Relaxed point defects in ZrSnO4 (Cmmm)

Each is one defect in a periodic cell, named by the atoms that it adds and removes. Nearby atoms may have rearranged, and its site needn't be the most stable one. Unless it was free, the lattice is the bulk crystal's, which may come from another functional.

Pb in place of one Sn atom (O48PbSn11Zr12, charge +2), loosely relaxed in r2SCAN:
72
Lattice="6.7987 -6.8655 0 6.7987 6.8655 0 6.7987 0 9.6543" pbc="T T T"
O 6.826 -4.811 0.027
O 6.859 -2.131 0.008
O 2.984 -1.281 0.028
O 10.253 -1.284 0.035
Zr 6.891 -0.027 0.019
O 10.248 1.31 0.006
Zr 10.135 3.329 0.013
O 1.86 -0.684 0.839
O 8.868 -3.456 1.611
O 4.718 -3.366 1.582
Sn 6.79 -3.447 1.608
O 5.578 -0.072 1.609
O 8.211 0.012 1.623
Sn 10.273 0.045 1.631
O 12.394 0.006 1.609
Sn 6.771 3.406 1.603
O 8.841 3.4 1.618
Pb 3.578 0.304 1.749
O 4.704 3.346 1.651
O 6.847 -2.132 3.22
O 13.608 -2.091 3.19
O 10.256 -1.251 3.23
Zr 6.881 -0.017 3.23
O 10.275 1.363 3.222
O 6.794 2.098 3.221
O 13.637 2.057 3.201
Zr 10.192 3.506 3.216
Zr 10.154 -3.312 3.253
O 10.146 5.623 3.262
O 10.052 -5.42 3.428
Zr 13.449 -0.026 3.388
O 11.532 -3.375 4.824
O 5.45 0.006 4.762
O 8.143 0.016 4.847
Sn 10.166 0.054 4.841
Sn 6.795 3.426 4.827
O 8.857 3.446 4.821
Sn 13.599 3.42 4.833
O 11.536 3.459 4.805
O 8.86 -3.369 4.882
O 12.225 -0.012 4.892
O 14.885 -0.023 4.864
Sn 16.967 0.012 4.906
O 6.767 -2.116 6.437
O 13.594 -2.119 6.449
O 10.201 -1.284 6.442
Zr 6.749 -0.012 6.393
O 10.224 1.366 6.41
O 6.738 2.108 6.442
O 13.568 2.078 6.431
Zr 10.201 3.458 6.431
O 10.231 -5.522 6.488
Zr 10.228 -3.396 6.456
Zr 13.584 -0.031 6.521
O 10.203 5.556 6.47
O 15.665 -3.433 8.05
O 8.114 0.048 7.957
O 14.96 -0.003 8.045
O 19.055 -0.024 8.028
Sn 10.166 0.078 7.99
O 11.515 3.426 8.037
Sn 13.575 3.402 8.032
O 15.645 3.407 8.042
Sn 13.6 -3.454 8.061
O 11.517 -3.336 8.128
O 12.229 -0.072 8.127
Sn 17.004 -0.002 8.056
Zr 13.561 6.811 9.544
O 10.245 1.368 9.593
O 13.472 4.71 9.633
Zr 17 -3.361 9.65
O 13.609 2.074 9.651

Pb in place of one Sn atom (O48PbSn11Zr12, charge -2), loosely relaxed in r2SCAN:
72
Lattice="6.7987 -6.8655 0 6.7987 6.8655 0 6.7987 0 9.6543" pbc="T T T"
O 8.861 -3.471 1.609
O 4.735 -3.395 1.608
Sn 6.799 -3.432 1.608
Pb 3.401 -0.005 1.608
O 5.695 0.001 1.607
O 8.203 -0.001 1.608
Sn 10.198 -0.002 1.607
O 12.194 -0.001 1.608
O 14.701 0.001 1.608
O 4.736 3.394 1.608
Sn 6.798 3.432 1.607
O 8.862 3.47 1.607
Zr 10.198 -3.45 3.235
O 6.813 -2.117 3.22
O 13.584 -2.117 3.22
O 10.198 -1.326 3.223
Zr 6.837 -0.001 3.22
Zr 13.559 -0.001 3.222
O 10.198 1.326 3.223
O 6.814 2.116 3.221
O 13.582 2.116 3.22
Zr 10.198 3.448 3.236
O 10.198 -5.408 3.535
O 10.198 5.407 3.536
Sn 13.598 -3.433 4.831
O 5.495 0.001 4.83
Sn 10.198 0 4.803
O 14.902 0.002 4.83
Sn 13.597 3.432 4.832
O 8.844 -3.369 4.854
O 11.553 -3.369 4.854
O 8.157 0 4.852
O 12.239 -0.001 4.853
Sn 16.997 0 4.905
O 8.844 3.365 4.854
O 11.553 3.365 4.853
Zr 10.199 -3.433 6.436
O 6.798 -2.109 6.435
O 13.599 -2.108 6.435
O 10.198 -1.33 6.387
Zr 6.798 -0.001 6.435
Zr 13.598 -0.001 6.435
O 10.198 1.329 6.391
O 6.8 2.107 6.435
O 13.597 2.107 6.435
Zr 10.199 3.434 6.434
O 10.199 -5.536 6.481
O 10.199 5.536 6.48
O 11.554 -3.5 8.015
Sn 13.599 -3.432 8.038
O 15.644 -3.369 8.017
O 8.103 -0.001 8.04
Sn 10.199 -0.001 7.966
O 12.294 -0.001 8.04
O 14.956 0 8.017
O 19.038 0 8.017
Sn 13.597 3.432 8.039
O 15.642 3.366 8.016
O 11.552 3.496 8.017
Sn 16.997 -0.002 8.067
O 10.198 -1.462 9.331
O 10.198 1.454 9.339
O 13.583 -4.749 9.65
Zr 10.198 -3.418 9.633
O 13.613 -2.117 9.649
O 16.997 -1.328 9.646
Zr 13.637 -0.001 9.649
Zr 20.357 -0.001 9.648
O 16.997 1.324 9.647
O 13.613 2.116 9.65
Zr 10.199 3.416 9.635
O 13.583 4.749 9.65

Pb in place of one Sn atom (O96PbSn23Zr24), loosely relaxed in r2SCAN:
144
Lattice="-13.5973 0 0 -6.7987 -6.8655 9.6543 -6.7987 6.8655 9.6543" pbc="T T T"
O -12.326 0 1.609
Pb -10.198 -0.001 1.609
O -8.069 0 1.609
O -5.445 -0.001 1.609
Sn -3.399 0 1.609
O -1.353 0 1.609
O -13.601 -2.11 3.222
O -6.794 -2.109 3.222
O -3.399 -1.322 3.223
Zr -13.622 0 3.231
Zr -6.773 0 3.23
O -3.399 1.321 3.223
O -13.602 2.109 3.222
O -6.794 2.109 3.222
O -10.199 -1.352 3.305
O -10.197 1.351 3.306
O -15.66 -3.432 4.826
Sn -13.597 -3.434 4.828
Sn -6.799 -3.433 4.827
O -4.736 -3.431 4.826
Sn -16.996 0 4.833
O -14.942 0 4.845
O -12.268 0 4.831
O -8.128 -0.001 4.83
O -5.454 0 4.845
O -15.66 3.431 4.826
Sn -13.597 3.433 4.827
Sn -6.799 3.433 4.827
O -4.736 3.431 4.826
Sn -10.197 -0.001 4.868
Zr -16.996 -3.432 6.434
Zr -10.198 -3.434 6.438
O -13.593 -2.109 6.437
O -6.802 -2.109 6.437
O -16.997 -1.325 6.438
Zr -13.591 0 6.443
Zr -6.805 0 6.442
O -16.996 1.324 6.438
O -13.593 2.109 6.437
O -6.803 2.109 6.437
Zr -16.996 3.431 6.434
Zr -10.198 3.434 6.438
O -10.198 -1.325 6.462
O -10.198 1.324 6.462
O -18.334 -3.419 8.039
O -15.659 -3.419 8.039
Sn -13.598 -3.432 8.045
O -11.535 -3.434 8.047
O -8.861 -3.434 8.047
Sn -6.798 -3.432 8.045
O -19.058 0 8.048
Sn -16.996 0 8.04
O -14.935 0 8.048
O -18.334 3.419 8.039
O -15.659 3.418 8.039
Sn -13.598 3.432 8.045
O -11.535 3.434 8.047
O -8.861 3.434 8.047
Sn -6.798 3.432 8.045
O -12.261 0 8.054
Sn -10.198 0 8.064
O -8.135 0 8.054
O -16.997 -5.513 9.566
O -10.198 -5.545 9.649
Zr -16.997 -3.42 9.646
Zr -16.996 3.419 9.646
O -16.996 5.513 9.567
O -10.198 5.544 9.649
O -13.593 -4.757 9.65
O -6.803 -4.756 9.65
Zr -10.198 -3.436 9.655
O -20.391 -2.11 9.658
O -13.602 -2.11 9.658
O -16.997 -1.318 9.654
O -10.198 -1.327 9.662
Zr -20.395 0 9.657
Zr -13.598 0 9.657
O -16.996 1.318 9.654
O -10.198 1.326 9.662
O -20.391 2.11 9.658
O -13.602 2.11 9.658
Zr -10.198 3.436 9.655
O -13.593 4.756 9.651
O -6.803 4.756 9.651
Sn -20.396 -3.44 11.263
O -18.329 -3.448 11.263
O -15.664 -3.448 11.263
Sn -13.597 -3.44 11.263
O -11.534 -3.437 11.264
O -8.862 -3.437 11.264
O -19.056 0 11.263
Sn -16.996 0 11.263
O -14.937 0 11.263
O -12.262 0 11.263
Sn -10.198 0 11.263
O -8.134 0 11.263
Sn -20.396 3.439 11.263
O -18.329 3.448 11.263
O -15.664 3.448 11.263
Sn -13.597 3.439 11.263
O -11.534 3.436 11.264
O -8.862 3.436 11.264
Zr -16.996 -3.42 12.88
Zr -10.198 -3.436 12.872
O -20.391 -2.11 12.868
O -13.602 -2.11 12.868
O -16.996 -1.319 12.872
O -10.198 -1.327 12.864
Zr -20.395 0 12.87
Zr -13.598 0 12.87
O -16.996 1.318 12.872
O -10.198 1.326 12.864
O -20.391 2.11 12.868
O -13.602 2.11 12.868
Zr -16.996 3.42 12.881
Zr -10.198 3.436 12.872
O -18.334 -3.419 14.487
O -15.659 -3.419 14.487
O -21.732 0 14.473
O -19.058 0 14.478
Sn -16.996 0 14.487
O -14.934 0 14.478
O -12.261 0 14.473
Sn -10.198 0 14.462
O -18.334 3.418 14.487
O -15.659 3.418 14.487
O -20.4 -2.109 16.09
O -13.593 -2.109 16.09
O -23.795 -1.324 16.064
O -16.997 -1.325 16.089
Zr -20.402 0 16.084
Zr -13.591 0 16.083
O -23.795 1.324 16.064
O -16.996 1.324 16.089
O -20.4 2.109 16.09
O -13.593 2.109 16.09
O -25.865 -0.001 17.696
Sn -23.795 -0.001 17.659
O -21.725 0 17.696
O -19.051 0 17.681
Sn -16.996 0 17.693
O -14.941 0 17.681
Zr -20.371 0 19.296
Zr -13.622 0 19.296

Pb in place of one Sn atom (O96PbSn23Zr24, charge -1, atomic moments summing to 0.9 μB), relaxed in r2SCAN:
144
Lattice="-13.5973 0 0 -6.7987 -6.8655 9.6543 -6.7987 6.8655 9.6543" pbc="T T T"
O -12.416 0.001 1.609
Pb -10.197 0 1.608
O -7.979 0 1.609
O -5.419 0 1.609
Sn -3.399 0 1.609
O -1.378 0 1.609
O -13.603 -2.111 3.227
O -6.792 -2.111 3.227
O -3.4 -1.325 3.23
Zr -13.63 0 3.228
Zr -6.765 0 3.228
O -3.399 1.325 3.23
O -13.604 2.111 3.227
O -6.792 2.111 3.227
O -10.199 -1.403 3.423
O -10.197 1.403 3.424
O -15.66 -3.428 4.822
O -4.736 -3.428 4.822
Sn -16.996 0 4.837
O -12.283 0 4.837
O -8.113 0 4.836
O -15.66 3.428 4.822
O -4.736 3.428 4.822
O -14.95 0 4.854
Sn -10.198 0 4.889
O -5.445 0 4.854
Zr -16.996 -3.424 6.437
Zr -10.198 -3.442 6.436
O -13.583 -2.109 6.435
O -6.813 -2.109 6.435
O -16.997 -1.322 6.441
Zr -13.594 0 6.438
Zr -6.802 0 6.438
O -16.996 1.322 6.441
O -13.583 2.109 6.435
O -6.813 2.109 6.434
Zr -16.997 3.424 6.437
Zr -10.198 3.442 6.435
O -10.198 -1.33 6.482
O -10.197 1.33 6.482
O -18.34 -3.386 8.026
O -15.653 -3.386 8.027
Sn -13.598 -3.428 8.044
Sn -6.798 -3.428 8.044
Sn -16.997 0 8.049
O -18.34 3.386 8.026
O -15.653 3.386 8.026
Sn -13.598 3.428 8.044
Sn -6.798 3.428 8.044
O -11.535 -3.438 8.05
O -8.861 -3.438 8.05
O -19.06 0 8.052
O -14.933 0 8.053
O -12.264 0 8.058
Sn -10.198 0 8.071
O -8.132 0 8.058
O -11.535 3.438 8.05
O -8.861 3.438 8.05
O -16.997 -5.463 9.448
O -16.996 5.463 9.448
O -10.198 -5.54 9.643
O -13.591 -4.755 9.645
O -6.805 -4.755 9.645
Zr -16.997 -3.436 9.643
Zr -16.997 3.436 9.643
O -13.591 4.755 9.645
O -6.805 4.755 9.645
O -10.198 5.541 9.643
Zr -10.198 -3.444 9.655
O -20.394 -2.11 9.662
O -13.598 -2.11 9.662
O -16.997 -1.319 9.657
O -10.198 -1.328 9.665
Zr -20.392 0 9.658
Zr -13.601 0 9.658
O -16.996 1.32 9.657
O -10.198 1.328 9.666
O -20.395 2.11 9.662
O -13.599 2.11 9.662
Zr -10.198 3.444 9.655
O -18.329 -3.465 11.263
O -15.664 -3.465 11.263
Sn -20.393 -3.444 11.263
Sn -13.6 -3.444 11.263
O -11.535 -3.442 11.263
O -8.861 -3.442 11.263
O -19.058 0 11.263
Sn -16.996 0 11.263
O -14.935 0 11.263
O -12.261 0 11.264
Sn -10.198 0 11.263
O -8.134 0 11.263
Sn -20.393 3.444 11.263
Sn -13.6 3.444 11.263
O -11.535 3.442 11.263
O -8.861 3.443 11.263
O -18.329 3.465 11.263
O -15.664 3.465 11.263
Zr -16.997 -3.435 12.883
Zr -10.198 -3.444 12.872
O -20.394 -2.11 12.864
O -13.599 -2.11 12.864
O -16.997 -1.319 12.87
O -10.198 -1.328 12.861
Zr -20.391 0 12.869
Zr -13.602 0 12.869
O -16.996 1.32 12.87
O -10.198 1.328 12.861
O -20.395 2.11 12.864
O -13.599 2.11 12.864
Zr -16.997 3.436 12.883
Zr -10.198 3.444 12.872
Sn -20.396 -3.428 14.482
O -18.34 -3.385 14.5
O -15.653 -3.385 14.5
Sn -13.598 -3.428 14.483
O -21.729 0 14.469
O -19.059 0 14.475
Sn -16.996 0 14.478
O -14.933 0 14.475
O -12.264 0 14.469
Sn -10.198 0 14.456
Sn -20.396 3.428 14.483
O -18.34 3.385 14.5
O -15.653 3.386 14.5
Sn -13.598 3.428 14.483
O -23.795 -1.33 16.044
O -23.795 1.33 16.044
O -20.41 -2.109 16.092
O -13.583 -2.109 16.092
O -16.997 -1.322 16.086
Zr -20.4 0 16.088
Zr -13.593 0 16.089
O -16.996 1.322 16.086
O -20.41 2.109 16.092
O -13.583 2.109 16.092
Sn -23.795 0 17.637
O -25.88 0 17.69
O -21.71 0 17.69
O -19.043 0 17.673
Sn -16.996 0 17.69
O -14.95 0 17.673
Zr -20.364 0 19.299
Zr -13.629 0 19.299
